Relaxed surfaces of CaNb3O6 (Immm)

Miller indices refer to the conventional cell with roughly a = 6.7 Å, b = 7.1 Å, c = 10.3 Å. A slab's termination, or an adsorbate's site, needn't be the most stable one. Unless it was free, the lattice is the bulk crystal's, which may come from another functional.

A (101) slab (8 Ca, 24 Nb and 48 O atoms), relaxed in r2SCAN:
80
Lattice="7.0821 0 0 0.0174 12.2572 0 0 0 25.1917" pbc="T T F"
O 5.994 1.062 7.644
O 2.462 7.191 7.644
O 3.944 4.679 7.658
O 0.412 10.807 7.658
O 1.897 1.06 7.817
O 5.446 7.188 7.817
Ca 3.922 2.257 8.236
Ca 0.39 8.386 8.236
Nb 0.301 1.97 8.663
Nb 5.412 5.412 8.68
Nb 2.396 5.47 8.712
Nb 3.851 8.099 8.663
Nb 1.88 11.541 8.68
Nb 5.946 11.599 8.712
O 5.973 3.436 8.932
O 2.441 9.565 8.932
O 1.84 3.512 8.98
O 0.414 5.93 8.976
O 5.389 9.641 8.98
O 3.964 12.058 8.976
O 3.578 2.061 10.611
O 0.046 8.19 10.611
O 0.664 1.981 10.664
O 5.565 5.65 10.657
O 4.214 8.11 10.664
O 2.032 11.779 10.657
Nb 0.039 0.045 10.903
Nb 3.589 6.173 10.903
Nb 4.067 0.088 11.017
Nb 2.14 3.468 11.007
Nb 0.535 6.216 11.017
Nb 5.69 9.597 11.007
Ca 5.551 3.192 11.229
Ca 2.018 9.321 11.229
O 0.476 4.338 11.701
O 4.026 10.467 11.701
O 5.668 0.82 12.055
O 3.533 4.513 12.06
O 2.135 6.948 12.055
O 7.082 10.641 12.06
O 3.486 0.377 13.137
O 2.089 2.812 13.132
O 7.036 6.505 13.137
O 5.639 8.941 13.132
O 5.146 2.986 13.49
O 1.613 9.115 13.49
Ca 0.071 4.133 13.963
Ca 3.62 10.261 13.963
Nb 5.086 1.108 14.175
Nb 3.482 3.857 14.185
Nb 1.554 7.237 14.175
Nb 7.031 9.985 14.185
Nb 2.033 1.152 14.289
Nb 5.582 7.28 14.289
O 0.057 1.675 14.535
O 4.957 5.343 14.528
O 3.607 7.803 14.535
O 1.425 11.472 14.528
O 2.043 5.264 14.58
O 5.593 11.392 14.58
O 5.207 1.395 16.216
O 3.782 3.812 16.211
O 1.675 7.524 16.216
O 0.249 9.941 16.211
O 6.731 3.889 16.259
O 3.198 10.017 16.259
Nb 0.209 1.913 16.512
Nb 3.225 1.855 16.479
Nb 5.32 5.355 16.529
Nb 3.759 8.041 16.512
Nb 6.775 7.983 16.479
Nb 1.788 11.483 16.529
Ca 1.699 5.067 16.956
Ca 5.249 11.196 16.956
O 0.175 0.137 17.375
O 3.725 6.265 17.375
O 3.16 0.134 17.548
O 1.677 2.646 17.533
O 6.71 6.263 17.548
O 5.227 8.775 17.533

A (100) slab (16 Ca, 48 Nb and 96 O atoms), relaxed in r2SCAN:
160
Lattice="10.2766 0 0 0 14.1474 0 0 0 28.7199" pbc="T T F"
O 1.372 2.071 7.656
O 8.904 2.071 7.656
O 1.372 5.004 7.651
O 8.905 5.004 7.651
Ca 0 7.071 7.661
O 1.372 9.144 7.656
O 8.904 9.144 7.656
O 1.372 12.078 7.651
O 8.905 12.078 7.651
Ca 0 14.145 7.661
Nb 0 3.538 8.054
Nb 0 10.612 8.054
O 3.386 3.528 9.19
O 6.891 3.528 9.19
O 3.386 10.602 9.19
O 6.891 10.602 9.19
O 1.607 -0.001 9.387
O 8.67 -0.001 9.387
Nb 2.175 1.977 9.404
Nb 8.101 1.977 9.404
Nb 2.178 5.097 9.4
Nb 8.099 5.097 9.4
O 1.607 7.073 9.387
O 8.67 7.073 9.387
Nb 2.175 9.051 9.404
Nb 8.101 9.051 9.404
Nb 2.178 12.171 9.4
Nb 8.099 12.171 9.4
Nb 0 3.543 10.653
Ca 5.138 3.539 10.719
Nb 0 10.616 10.653
Ca 5.138 10.613 10.719
O 3.772 1.41 10.845
O 6.505 1.41 10.845
O 3.775 5.659 10.844
O 6.502 5.659 10.844
O 3.772 8.483 10.845
O 6.505 8.483 10.845
O 3.775 12.733 10.844
O 6.502 12.733 10.844
Ca 0 7.072 11.118
Ca 0 14.146 11.118
O 1.356 2.125 11.254
O 8.921 2.125 11.254
O 1.359 4.949 11.259
O 8.918 4.949 11.259
O 1.356 9.199 11.254
O 8.921 9.199 11.254
O 1.359 12.023 11.259
O 8.918 12.023 11.259
Nb 5.138 7.069 11.387
Nb 5.138 14.143 11.387
O 3.523 3.535 12.64
O 6.754 3.535 12.64
O 3.523 10.608 12.64
O 6.754 10.608 12.64
Nb 2.865 1.596 12.674
Nb 7.412 1.596 12.674
Nb 2.862 5.479 12.675
Nb 7.415 5.479 12.675
Nb 2.865 8.67 12.674
Nb 7.412 8.67 12.674
Nb 2.862 12.553 12.675
Nb 7.415 12.553 12.675
O 1.656 0.005 12.75
O 8.62 0.005 12.75
O 1.656 7.078 12.75
O 8.62 7.078 12.75
Nb 5.138 7.071 13.977
Nb 5.138 14.145 13.977
O 1.382 2.145 14.237
O 8.894 2.145 14.237
O 1.383 4.93 14.233
O 8.894 4.93 14.233
O 1.382 9.219 14.237
O 8.894 9.219 14.237
O 1.383 12.003 14.233
O 8.894 12.003 14.233
Ca 5.138 3.539 14.323
Ca 5.138 10.613 14.323
Ca 0 -0.001 14.397
Ca 0 7.073 14.397
O 3.756 1.393 14.483
O 6.521 1.393 14.483
O 3.755 5.682 14.487
O 6.521 5.682 14.487
O 3.756 8.467 14.483
O 6.521 8.467 14.483
O 3.755 12.756 14.487
O 6.521 12.756 14.487
Nb 0 3.541 14.743
Nb 0 10.614 14.743
Nb 2.273 1.942 16.046
Nb 8.003 1.942 16.046
O 3.482 3.534 15.97
O 6.795 3.534 15.97
Nb 2.277 5.133 16.045
Nb 8 5.133 16.045
Nb 2.273 9.016 16.046
Nb 8.003 9.016 16.046
O 3.482 10.607 15.97
O 6.795 10.607 15.97
Nb 2.277 12.206 16.045
Nb 8 12.206 16.045
O 1.616 0.004 16.08
O 8.661 0.004 16.08
O 1.616 7.077 16.08
O 8.661 7.077 16.08
Nb 0 3.543 17.333
Nb 0 10.616 17.333
O 3.783 1.413 17.465
O 6.494 1.413 17.465
O 3.78 5.663 17.461
O 6.497 5.663 17.461
O 3.783 8.487 17.465
O 6.494 8.487 17.465
O 3.78 12.737 17.461
O 6.497 12.737 17.461
Ca 5.138 3.54 17.602
Ca 5.138 10.614 17.602
O 1.366 2.129 17.875
O 8.91 2.129 17.875
O 1.364 4.953 17.876
O 8.913 4.953 17.876
O 1.366 9.202 17.875
O 8.91 9.202 17.875
O 1.364 12.026 17.876
O 8.913 12.026 17.876
Ca 0 -0.001 18.001
Ca 0 7.073 18.001
Nb 5.138 7.069 18.067
Nb 5.138 14.143 18.067
Nb 2.963 1.561 19.316
Nb 7.314 1.561 19.316
O 3.532 3.539 19.333
O 6.745 3.539 19.333
Nb 2.96 5.515 19.32
Nb 7.316 5.515 19.32
Nb 2.963 8.635 19.316
Nb 7.314 8.635 19.316
O 3.532 10.613 19.333
O 6.745 10.613 19.333
Nb 2.96 12.588 19.32
Nb 7.316 12.588 19.32
O 1.753 0.01 19.529
O 8.524 0.01 19.529
O 1.753 7.084 19.529
O 8.524 7.084 19.529
Nb 5.138 0 20.666
Nb 5.138 7.074 20.666
O 3.766 1.468 21.064
O 6.511 1.468 21.064
Ca 5.138 3.541 21.059
O 3.767 5.608 21.069
O 6.51 5.608 21.069
O 3.766 8.541 21.064
O 6.511 8.541 21.064
Ca 5.138 10.615 21.059
O 3.767 12.681 21.069
O 6.51 12.681 21.069
